Relaxed structures: Pbam Y4C5(100) on Pnma ZrPtGe(100)

2 cells of Y4C5(100) on 3 of ZrPtGe(100), with [001] along [001]; the film is strained by +5.0% and −0.1% in the plane and −1.6% along its normal. The learned potential PET-MAD placed the film on the substrate, for up to three pairs of terminations. DFT then relaxed up to 6 Å on each side of the interface, with the rest of the substrate held and the rest of the film rigid, and the same atoms of each slab alone.

The interface (40 C, 24 Ge, 24 Pt, 32 Y and 24 Zr atoms), relaxed in r2SCAN+rVV10:
144
Lattice="0 7.6849 0 -11.9323 0 0 0 0 40.32" pbc="T T F"
Zr -10.939 1.4 7.108
Zr -6.961 1.4 7.108
Zr -2.984 1.4 7.108
Ge -8.951 2.871 7.963
Ge -4.973 2.871 7.963
Ge -0.996 2.871 7.963
Pt -10.939 4.299 8.138
Pt -6.962 4.299 8.138
Pt -2.984 4.299 8.138
Ge -10.939 6.72 8.187
Ge -6.962 6.72 8.187
Ge -2.984 6.72 8.187
Pt -8.949 0.449 9.111
Pt -4.971 0.449 9.111
Pt -0.994 0.449 9.111
Zr -8.95 5.329 9.806
Zr -4.972 5.329 9.806
Zr -0.995 5.329 9.806
Zr -10.938 2.375 10.178
Zr -6.961 2.375 10.178
Zr -2.984 2.375 10.178
Pt -10.936 7.194 10.992
Pt -6.959 7.194 10.992
Pt -2.981 7.194 10.992
Ge -8.949 0.923 11.666
Ge -4.971 0.923 11.666
Ge -0.994 0.923 11.666
Ge -10.939 4.757 11.733
Ge -6.962 4.757 11.733
Ge -2.985 4.757 11.733
Pt -8.949 3.349 12.386
Pt -4.972 3.349 12.386
Pt -0.994 3.349 12.386
Zr -8.949 6.282 13.169
Zr -4.972 6.282 13.169
Zr -0.994 6.282 13.169
Zr -10.938 1.403 13.531
Zr -6.96 1.403 13.531
Zr -2.983 1.403 13.531
Pt -10.938 4.336 14.314
Pt -6.96 4.336 14.314
Pt -2.983 4.336 14.314
Ge -8.939 2.933 14.992
Ge -5.003 2.896 14.987
Ge -0.971 2.921 15.027
Ge -10.919 6.782 15.043
Ge -2.993 6.756 15.031
Ge -7.005 6.773 15.056
Pt -5.013 0.484 15.685
Pt -0.993 0.513 15.681
Pt -8.972 0.486 15.781
Zr -5.065 5.225 16.413
Zr -0.914 5.304 16.41
Zr -8.986 5.305 16.57
Zr -3.037 2.401 16.843
Zr -7.054 2.302 16.935
Zr -10.753 2.383 17.008
Pt -3.03 7.312 17.571
Pt -7.05 7.194 17.727
Pt -10.874 7.269 17.721
Ge -3.05 4.867 18.119
Ge -5.063 0.96 18.341
Ge -0.89 0.996 18.375
Ge -6.961 4.651 18.368
Pt -0.974 3.432 18.582
Ge -10.853 4.919 18.708
Pt -8.975 3.233 18.902
Pt -4.809 3.318 18.952
Ge -8.928 0.692 19.051
Zr -1.247 6.317 19.546
Zr -5.101 6.21 19.645
Y -2.927 1.05 20.44
Zr -7.931 5.879 20.662
Y -2.52 4.225 20.823
Y -11.113 2.822 21.02
C -4.811 4.485 21.224
Y -10.891 6.757 21.235
C -5.17 0.323 21.273
C -6.332 7.361 21.32
C -6.095 4.777 21.435
C -1.749 6.533 21.744
C -9.452 4.991 22.182
C -2 2.54 22.269
C -10.648 4.67 22.734
C -10.96 0.926 22.767
Y -4.315 2.626 22.849
Y -4.112 6.4 22.809
C -9.653 0.859 22.866
Y -7.314 0.644 23.533
Y -1.305 0.672 23.495
Y -1.133 4.554 23.576
Y -7.278 4.6 23.695
C -5 0.676 24.318
C -4.967 4.565 24.399
Y -10.122 2.664 24.529
Y -10.122 6.532 24.521
C -3.639 4.548 24.564
C -3.75 0.69 24.747
C -7.815 2.671 25.195
C -7.815 6.496 25.223
C -11.91 0.74 25.75
C -0.017 4.565 25.912
Y -5.515 2.648 25.957
Y -5.483 6.497 25.964
C -10.634 0.74 26.087
C -10.634 4.583 26.087
Y -8.336 0.744 26.792
Y -8.336 4.586 26.792
Y -2.372 0.748 26.873
Y -2.372 4.59 26.873
C -4.666 0.745 27.575
C -4.666 4.587 27.575
Y -11.465 2.678 27.743
Y -11.465 6.521 27.743
C -5.971 0.742 27.812
C -5.971 4.584 27.812
C -1.838 2.673 28.45
C -1.838 6.515 28.45
C -9.669 0.748 29.112
Y -4.171 2.669 29.133
C -9.669 4.591 29.112
Y -4.171 6.512 29.133
C -10.976 0.747 29.312
C -10.976 4.589 29.312
Y -7.323 0.743 30.059
Y -1.374 0.749 30.079
Y -7.323 4.586 30.059
Y -1.374 4.591 30.079
C -5.071 0.74 30.794
C -3.745 0.746 30.822
C -5.071 4.583 30.794
C -3.745 4.588 30.822
Y -10.184 2.667 30.992
Y -10.184 6.51 30.992
C -7.787 2.665 31.776
C -7.787 6.507 31.776
C -11.657 0.744 31.969
C -11.657 4.586 31.969
Y -5.43 2.664 32.251
Y -5.43 6.506 32.251
C -10.554 0.746 32.603
C -10.554 4.588 32.603
Y -8.243 0.745 33.223
Y -8.243 4.587 33.223

The strained slab of Pbam Y4C5(100) alone (40 C and 32 Y atoms), relaxed in r2SCAN+rVV10:
72
Lattice="0 7.6849 0 -11.9323 0 0 0 0 25.92" pbc="T T F"
Y -2.345 0.74 6.564
Y -2.345 4.582 6.564
C -4.631 0.74 7.145
C -4.631 4.582 7.145
Y -11.451 2.66 7.507
Y -11.451 6.502 7.507
C -5.726 0.739 7.792
C -5.726 4.582 7.792
C -1.833 2.661 7.962
C -1.833 6.503 7.962
Y -4.23 2.661 8.789
Y -4.23 6.503 8.789
C -10.998 0.738 8.931
C -9.681 0.738 8.947
C -10.998 4.581 8.931
C -9.681 4.58 8.947
Y -7.326 0.738 9.712
Y -1.364 0.74 9.705
Y -7.326 4.581 9.712
Y -1.364 4.583 9.705
C -4.983 0.739 10.504
C -4.983 4.581 10.504
C -3.669 0.739 10.649
Y -10.148 2.658 10.629
C -3.669 4.582 10.649
Y -10.148 6.5 10.629
C -7.816 2.659 11.344
C -7.816 6.502 11.344
C -11.923 0.741 11.873
C -11.923 4.583 11.873
Y -5.526 2.66 12.037
Y -5.526 6.503 12.037
C -10.654 0.736 12.219
C -10.654 4.578 12.219
Y -8.355 0.739 12.924
Y -8.355 4.582 12.924
Y -2.392 0.743 13.005
Y -2.392 4.585 13.005
C -4.686 0.74 13.707
C -4.686 4.582 13.707
C -5.99 0.737 13.944
Y -11.484 2.674 13.875
C -5.99 4.579 13.944
Y -11.484 6.516 13.875
C -1.858 2.668 14.582
C -1.858 6.511 14.582
C -9.689 0.743 15.244
C -9.689 4.586 15.244
Y -4.191 2.664 15.265
Y -4.191 6.507 15.265
C -10.995 0.742 15.444
C -10.995 4.585 15.444
Y -7.343 0.739 16.191
Y -1.394 0.744 16.211
Y -7.343 4.581 16.191
Y -1.394 4.586 16.211
C -5.091 0.736 16.926
C -5.091 4.578 16.926
C -3.765 0.741 16.954
C -3.765 4.584 16.954
Y -10.204 2.663 17.124
Y -10.204 6.505 17.124
C -7.807 2.66 17.908
C -7.807 6.503 17.908
C -11.676 0.739 18.101
C -11.676 4.582 18.101
Y -5.449 2.659 18.383
Y -5.449 6.501 18.383
C -10.574 0.741 18.735
C -10.574 4.583 18.735
Y -8.263 0.74 19.355
Y -8.263 4.582 19.355

The interface (40 C, 24 Ge, 24 Pt, 32 Y and 24 Zr atoms), relaxed in r2SCAN+rVV10:
144
Lattice="0 7.6849 0 -11.9323 0 0 0 0 40.32" pbc="T T F"
Ge -8.947 2.734 6.969
Ge -4.969 2.734 6.969
Ge -0.992 2.734 6.969
Pt -10.939 4.283 7.093
Pt -6.962 4.283 7.093
Pt -2.984 4.283 7.093
Ge -10.938 6.88 7.269
Ge -6.961 6.88 7.269
Ge -2.983 6.88 7.269
Pt -8.95 0.495 8.177
Pt -4.973 0.495 8.177
Pt -0.995 0.495 8.177
Zr -8.947 5.322 8.736
Zr -4.969 5.322 8.736
Zr -0.992 5.322 8.736
Zr -10.938 2.364 9.078
Zr -6.961 2.364 9.078
Zr -2.983 2.364 9.078
Pt -10.936 7.16 9.981
Pt -6.958 7.16 9.981
Pt -2.981 7.16 9.981
Ge -8.948 0.924 10.65
Ge -4.971 0.924 10.65
Ge -0.994 0.924 10.65
Ge -10.938 4.738 10.702
Ge -6.961 4.738 10.702
Ge -2.983 4.738 10.702
Pt -8.948 3.332 11.348
Pt -4.971 3.332 11.348
Pt -0.993 3.332 11.348
Zr -8.949 6.282 12.14
Zr -4.972 6.282 12.14
Zr -0.994 6.282 12.14
Zr -10.938 1.403 12.503
Zr -6.96 1.403 12.503
Zr -2.983 1.403 12.503
Pt -10.938 4.336 13.285
Pt -6.96 4.336 13.285
Pt -2.983 4.336 13.285
Ge -4.95 2.921 13.928
Ge -1.011 2.904 13.94
Ge -8.92 2.945 13.953
Ge -10.938 6.723 14.032
Ge -3.008 6.743 14.031
Ge -6.949 6.75 14.099
Pt -8.96 0.482 14.518
Pt -1.005 0.472 14.65
Pt -4.989 0.477 14.723
Zr -0.992 5.227 15.447
Zr -5.022 5.244 15.55
Zr -8.861 5.223 15.563
Zr -10.913 2.366 15.726
Zr -6.834 2.403 15.816
Zr -3.026 2.358 15.846
Pt -10.951 7.126 16.582
Pt -3.026 7.208 16.596
Pt -6.749 7.141 16.921
Ge -8.806 0.999 16.976
Ge -0.992 0.939 17.287
Ge -3.003 4.67 17.414
Ge -10.745 4.647 17.507
Ge -4.859 0.877 17.719
Ge -7.024 4.736 17.761
Pt -0.917 3.381 17.852
Pt -4.993 3.34 17.959
Zr -1.121 6.192 18.516
Zr -9.009 6.576 18.628
Zr -10.668 1.768 18.687
Zr -7.204 1.977 18.925
Zr -4.384 6.216 19.111
Pt -9.06 3.856 19.426
Zr -2.779 1.603 19.486
C -2.379 6.927 20.164
Y -0.105 3.718 20.78
Y -0.061 7.613 20.939
C -2.53 3.48 21.148
C -2.663 0.08 21.243
Y -9.203 1.795 21.759
C -3.631 3.555 21.82
Y -9.175 5.547 21.8
C -11.681 5.614 22.39
C -11.624 1.82 22.452
Y -2.198 5.674 22.63
Y -2.129 1.696 22.923
C -7.579 7.497 23.237
C -8.89 3.665 23.312
C -7.578 3.682 23.26
C -8.888 7.53 23.272
Y -5.18 3.665 23.866
Y -11.19 3.709 23.994
Y -11.172 7.513 24.014
Y -5.218 7.515 23.964
C -2.8 3.684 24.589
C -2.841 7.475 24.557
Y -7.99 1.75 24.925
Y -7.965 5.584 24.937
C -1.61 7.488 25.036
C -1.604 3.671 25.106
C -5.619 1.733 25.541
C -5.627 5.598 25.577
C -9.743 3.658 26.133
Y -3.29 5.599 26.232
C -9.747 7.506 26.159
Y -3.309 1.726 26.265
C -8.468 3.665 26.473
C -8.468 7.508 26.473
Y -6.17 3.662 27.177
Y -6.17 7.504 27.177
Y -0.206 3.658 27.259
Y -0.206 7.5 27.259
C -2.5 3.661 27.96
C -2.5 7.504 27.96
Y -9.299 1.727 28.128
Y -9.299 5.57 28.128
C -3.804 3.664 28.197
C -3.804 7.507 28.197
C -11.604 1.733 28.835
C -11.604 5.575 28.835
Y -2.005 1.737 29.518
C -7.503 3.658 29.498
Y -2.005 5.579 29.518
C -7.503 7.5 29.498
C -8.809 3.659 29.697
C -8.809 7.501 29.697
Y -5.157 3.662 30.445
Y -5.157 7.505 30.445
Y -11.14 3.657 30.465
Y -11.14 7.499 30.465
C -2.905 3.666 31.179
C -1.579 3.66 31.207
C -2.905 7.508 31.179
C -1.579 7.502 31.207
Y -8.018 1.738 31.377
Y -8.018 5.581 31.377
C -5.621 1.741 32.161
C -5.621 5.583 32.161
C -9.491 3.662 32.354
C -9.491 7.504 32.354
Y -3.263 1.742 32.636
Y -3.263 5.585 32.636
C -8.388 3.66 32.988
C -8.388 7.503 32.988
Y -6.077 3.661 33.608
Y -6.077 7.504 33.608

The interface (40 C, 24 Ge, 24 Pt, 32 Y and 24 Zr atoms), relaxed in r2SCAN+rVV10:
144
Lattice="0 7.6849 0 -11.9323 0 0 0 0 40.32" pbc="T T F"
Zr -8.954 6.164 6.961
Zr -4.977 6.164 6.961
Zr -0.999 6.164 6.961
Zr -10.943 1.396 7.202
Zr -6.965 1.396 7.202
Zr -2.988 1.396 7.202
Pt -10.939 4.449 7.857
Pt -6.962 4.449 7.857
Pt -2.984 4.449 7.857
Ge -8.952 2.982 8.219
Ge -4.974 2.982 8.219
Ge -0.997 2.982 8.219
Ge -10.943 6.823 8.731
Ge -6.966 6.823 8.731
Ge -2.988 6.823 8.731
Pt -8.953 0.582 9.271
Pt -4.976 0.582 9.271
Pt -0.998 0.582 9.271
Zr -8.95 5.241 10.044
Zr -4.972 5.241 10.044
Zr -0.995 5.241 10.044
Zr -10.942 2.471 10.327
Zr -6.965 2.471 10.327
Zr -2.987 2.471 10.327
Pt -10.935 7.189 11.266
Pt -6.958 7.189 11.266
Pt -2.981 7.189 11.266
Ge -8.949 0.932 11.853
Ge -4.972 0.932 11.853
Ge -0.994 0.932 11.853
Ge -10.938 4.774 11.915
Ge -6.96 4.774 11.915
Ge -2.983 4.774 11.915
Pt -8.949 3.349 12.589
Pt -4.972 3.349 12.589
Pt -0.994 3.349 12.589
Zr -8.949 6.282 13.371
Zr -4.972 6.282 13.371
Zr -0.994 6.282 13.371
Zr -10.938 1.403 13.734
Zr -6.96 1.403 13.734
Zr -2.983 1.403 13.734
Pt -6.963 4.342 14.533
Pt -2.974 4.323 14.528
Pt -10.952 4.341 14.568
Ge -8.942 2.941 15.184
Ge -4.987 2.928 15.174
Ge -0.978 2.93 15.237
Ge -2.993 6.73 15.24
Ge -6.972 6.761 15.227
Ge -10.916 6.773 15.263
Pt -8.947 0.53 15.912
Pt -4.988 0.505 15.861
Pt -0.992 0.495 15.886
Zr -5.049 5.229 16.735
Zr -8.939 5.29 16.738
Zr -0.934 5.327 16.767
Zr -3.028 2.352 17.037
Zr -6.968 2.411 17.123
Zr -10.829 2.406 17.175
Pt -3.029 7.2 17.75
Pt -7.003 7.204 17.76
Pt -10.899 7.291 17.842
Ge -5.021 0.758 18.536
Ge -3.045 4.688 18.469
Ge -1.03 0.783 18.644
Ge -8.903 0.797 18.703
Pt -0.84 3.379 18.81
Ge -7.019 4.914 18.784
Ge -10.808 4.975 18.803
Pt -8.915 3.289 18.973
Pt -5.132 3.304 19.072
Y -2.765 2.542 20.604
Y -2.715 6.54 20.586
C -5.172 2.737 21.169
Y -11.683 0.755 21.305
C -5.01 6.578 21.28
Y -11.774 4.47 21.48
C -6.212 2.667 21.905
C -6.119 6.551 21.888
C -2.242 0.714 22.172
C -2.219 4.565 22.229
Y -4.587 4.588 22.819
Y -4.585 0.771 22.879
C -11.365 6.516 22.911
C -11.387 2.583 22.98
C -10.083 2.681 23.003
C -10.065 6.531 22.978
Y -1.745 2.635 23.742
Y -1.732 6.484 23.72
Y -7.73 2.677 23.787
Y -7.715 6.528 23.767
C -5.381 2.687 24.557
C -5.37 6.515 24.563
Y -10.537 0.754 24.688
Y -10.527 4.603 24.695
C -4.078 2.678 24.752
C -4.077 6.511 24.778
C -8.218 0.754 25.398
C -8.223 4.612 25.403
C -0.39 6.515 25.946
C -0.395 2.674 25.967
Y -5.926 0.765 26.112
Y -5.926 4.596 26.106
C -11.049 2.683 26.279
C -11.049 6.526 26.279
Y -8.75 2.68 26.984
Y -8.75 6.522 26.984
Y -2.787 2.676 27.065
Y -2.787 6.519 27.065
C -5.08 2.679 27.767
C -5.08 6.522 27.767
Y -11.879 0.745 27.935
Y -11.879 4.588 27.935
C -6.385 2.682 28.004
C -6.385 6.525 28.004
C -2.253 0.751 28.642
C -2.253 4.593 28.642
Y -4.586 0.755 29.325
C -10.084 2.676 29.304
Y -4.586 4.597 29.325
C -10.084 6.518 29.304
C -11.39 2.677 29.504
C -11.39 6.519 29.504
Y -7.738 2.681 30.252
Y -1.789 2.675 30.271
Y -7.738 6.523 30.252
Y -1.789 6.518 30.271
C -5.486 2.684 30.986
C -4.16 2.678 31.014
C -5.486 6.526 30.986
C -4.16 6.52 31.014
Y -10.599 0.757 31.184
Y -10.599 4.599 31.184
C -8.202 0.759 31.968
C -8.202 4.601 31.968
C -0.139 2.68 32.161
C -0.139 6.522 32.161
Y -5.844 0.76 32.443
Y -5.844 4.603 32.443
C -10.969 2.678 32.795
C -10.969 6.521 32.795
Y -8.658 2.679 33.415
Y -8.658 6.522 33.415
